Relaxed surfaces of Sc5AsTe5 (Cm)

Miller indices refer to the conventional cell with roughly a = 7.1 Å, b = 12.3 Å, c = 7.1 Å, beta = 109.5°. A slab's termination, or an adsorbate's site, needn't be the most stable one. Unless it was free, the lattice is the bulk crystal's, which may come from another functional.

A (131) slab (4 As, 20 Sc and 20 Te atoms), relaxed in r2SCAN with the first 22 atoms held:
44
Lattice="9.1384 0 0 3.772 11.099 0 0 0 23.9449" pbc="T T F"
Sc 3.779 11.09 10.334
Sc 3.678 1.965 10.521
As 4.581 4.559 10.542
Te 8.319 6.458 10.496
Te 6.412 0.917 10.629
Te 10.023 2.787 10.585
Sc 7.138 3.765 10.565
Sc 2.037 5.461 10.582
Te 2.897 8.295 10.563
Te 6.518 10.205 10.559
Sc 9.25 9.207 10.727
Sc 4.626 4.619 13.218
Te 3.744 1.824 13.447
Te 7.366 3.734 13.443
Sc 8.297 6.592 13.405
Sc 11.757 8.393 13.449
As 9.2 9.187 13.426
Te 3.799 11.086 13.38
Te 1.892 5.545 13.514
Te 5.503 7.415 13.469
Sc 6.656 10.089 13.466
Sc 0.959 2.736 13.611
Te 5.574 7.421 7.128
Te 3.769 1.812 7.509
Te 7.322 3.715 7.535
Te 11.055 5.648 7.512
Te 9.191 9.274 7.499
As 12.849 10.981 7.659
Sc 6.588 0.878 7.827
Sc 8.295 6.452 7.758
Sc 2.871 8.44 7.785
Sc 6.254 10.255 7.795
Sc 4.59 4.607 7.971
Sc 9.255 9.26 15.991
Sc 9.084 0.154 16.164
Sc 3.453 1.954 16.203
Sc 7.53 3.626 16.21
Sc 5.525 7.339 16.233
As 10.034 2.644 16.32
Te 4.712 4.586 16.44
Te 8.279 6.504 16.473
Te 11.976 8.438 16.466
Te 6.488 10.177 16.548
Te 6.337 0.955 16.809

A (10-1) slab (4 As, 20 Sc and 20 Te atoms), relaxed in r2SCAN with the first 22 atoms held:
44
Lattice="8.158 0 0 0 12.2358 0 0 0 23.8752" pbc="T T F"
Sc 6.057 6.118 10.381
Te 4.071 0 10.456
Sc 1.876 1.876 10.496
Sc 6.245 1.937 10.526
Te 4.044 4.015 10.498
Te 0.044 4.126 10.496
Te 0.044 8.11 10.496
Te 4.044 8.221 10.498
Sc 6.245 10.298 10.526
Sc 1.876 10.36 10.496
As 8.125 0 10.564
Sc 8.091 0 13.311
Te 2.079 1.992 13.427
Te 6.079 2.103 13.428
Sc 3.911 4.242 13.427
Te 6.106 6.118 13.387
Sc 3.911 7.994 13.427
Te 6.079 10.133 13.428
Te 2.079 10.244 13.427
Sc 0.122 4.181 13.456
As 2.002 6.118 13.495
Sc 0.122 8.055 13.456
Te 1.996 6.118 6.957
Te 6.09 2.074 7.426
Te 6.09 10.162 7.426
Te 2.047 2.125 7.461
Te 2.047 10.11 7.461
As 6.097 6.118 7.588
Sc 4.007 0 7.673
Sc 4.152 4.208 7.729
Sc 8.029 4.207 7.714
Sc 4.152 8.028 7.729
Sc 8.029 8.029 7.714
Sc 1.932 6.118 16.112
Sc 2.177 1.907 16.218
Sc 5.912 1.904 16.204
Sc 2.177 10.329 16.218
Sc 5.912 10.332 16.204
Te 8.108 0 16.509
Te 0.027 3.951 16.474
Te 4.047 4.085 16.469
Te 4.047 8.151 16.469
Te 0.027 8.284 16.474
As 4.057 0 16.566

A (110) slab (2 As, 10 Sc and 10 Te atoms), relaxed in r2SCAN with the first 8 atoms held:
22
Lattice="7.0822 0 0 -1.2507 7.036 0 0 0 25.7264" pbc="T T F"
Sc 4.793 3.136 10.733
Te -0.054 4.842 11.393
Sc 2.272 6.461 12.062
Te 5.964 1.021 12.406
Te 3.569 4.177 13.321
Sc 6.008 5.866 13.921
As 2.406 0.287 14.364
Sc 4.547 1.834 14.804
Te 0.166 6.178 7.336
Sc 3.715 0.593 8.332
As 5.838 2.157 8.463
Sc 0.772 3.866 8.94
Te 3.468 5.314 9.395
Sc 7.051 0.081 9.736
Te 2.271 1.706 10.482
Te 0.05 3.404 15.186
Sc 2.269 5.206 15.812
Te 4.629 6.893 16.413
Sc 1.456 1.108 16.585
Sc 5.862 4.628 17.348
Te 3.547 2.965 17.393
Te 0.986 6.027 18.369

A (110) slab (2 As, 10 Sc and 10 Te atoms), relaxed in r2SCAN with the first 9 atoms held:
22
Lattice="7.0822 0 0 -1.2507 7.036 0 0 0 25.9716" pbc="T T F"
Te 1.08 0.253 10.726
Sc 3.426 1.937 11.106
Te 5.811 3.512 11.753
Sc 1.198 5.015 11.992
Te 3.433 6.721 12.651
Sc -0.071 1.304 13.321
Te 2.369 2.9 13.664
Te -0.026 6.056 14.579
Sc 3.664 0.709 15.18
Te 5.971 4.706 7.684
Sc 3.721 3.186 7.867
Te 4.759 0.801 8.625
Sc -0.022 2.621 9.41
As 2.255 4.065 9.751
Sc 4.483 5.58 10.168
As 5.964 2.079 15.662
Sc 0.968 3.718 16.2
Te 3.314 5.594 16.796
Sc -1.182 6.961 16.919
Sc 4.656 3.327 17.501
Te 2.342 1.639 17.725
Te -0.295 4.778 18.607

A (24-1) slab (5 As, 25 Sc and 25 Te atoms), relaxed in r2SCAN with the first 23 atoms held:
55
Lattice="10.9061 0 0 3.875 11.6144 0 0 0 27.7564" pbc="T T F"
Sc 13.892 10.275 11.583
Te 3.082 3.989 11.774
Sc 6.995 9.359 12.069
Te 6.924 2.646 12.161
Sc 10.907 7.928 12.291
Te 10.791 1.436 12.513
Sc 3.689 6.691 12.592
As 3.758 0.178 12.985
Sc 7.76 5.23 13.277
Te 11.614 10.536 13.378
Te 4.606 9.178 13.772
Sc 4.522 2.604 13.893
Te 8.493 7.931 14.083
Sc 8.532 1.687 14.378
Te 12.336 6.588 14.471
Sc 1.538 0.256 14.6
Te 5.296 5.378 14.822
Sc 9.1 10.633 14.902
As 9.17 4.121 15.294
Sc 13.171 9.173 15.586
Te 2.244 2.864 15.687
Te 6.142 1.506 16.082
Sc 9.933 6.546 16.202
Te 11.06 6.397 7.578
Sc 6.718 1.693 8.189
As 7.756 3.962 8.491
Te 4.02 2.078 8.622
Sc 11.613 8.813 8.968
Te 12.603 11.578 9.09
Sc 8.76 6.24 9.441
Sc 12.384 5.557 9.942
Te 5.4 10.416 9.886
Sc 5.582 4.043 10.143
Te 9.172 9.102 10.162
Sc 9.098 2.607 10.401
As 13.205 7.867 10.727
Sc 2.424 1.195 11.01
Te 6.243 6.655 10.992
Te 10.163 5.096 11.61
Te 9.989 0.29 16.44
Sc 3.029 5.521 16.676
Sc 6.857 4.281 16.825
Te 6.957 10.553 16.839
Sc 10.823 2.96 17.205
As 3.883 7.99 17.215
Te 10.764 9.285 17.232
Sc 3.587 1.61 17.774
Te 7.8 6.581 18.205
Sc 4.539 10.454 18.323
Te 11.591 5.442 18.461
Te 4.637 4.131 18.819
Sc 12.684 8.009 18.843
Sc 5.191 6.897 19.127
Te 1.281 1.471 19.429
Te 3.798 8.888 20.712

A (021) slab (3 As, 15 Sc and 15 Te atoms), relaxed in r2SCAN with the first 11 atoms held:
33
Lattice="7.1354 0 0 1.085 9.0738 0 0 0 27.6454" pbc="T T F"
Te 1.196 8.18 11.968
Sc 7.239 5.504 12.489
Te 5.943 2.909 12.743
Sc 4.723 0.296 12.897
Te 4.764 6.741 13.544
Sc 3.445 4.145 13.871
Te 2.393 1.457 14.265
Sc 2.241 7.774 14.644
As 1.207 5.323 14.946
Sc 7.239 2.892 15.351
Te 5.961 0.168 15.677
Te 3.37 2.993 7.366
Te 2.287 7.039 8.058
Sc 2.217 0.629 8.385
Te 6.869 1.815 8.557
Sc 1.271 4.373 8.701
Sc 7.104 8.232 9.499
Te 5.929 5.578 9.619
Sc 4.633 2.804 10.038
As 3.706 0.316 10.456
Sc 3.65 6.971 10.776
Te 2.382 4.235 11.229
Te 4.79 4.089 16.458
Sc 3.633 1.421 17.005
Te 3.422 7.901 17.257
Sc 2.315 5.219 17.472
Te 1.175 2.622 18.192
Sc 6.923 0.071 18.258
Sc 5.696 3.689 19.074
Te 7.336 6.4 19.063
As 4.804 1.17 19.448
Sc 5.008 7.717 19.534
Te 3.703 5.28 20.297
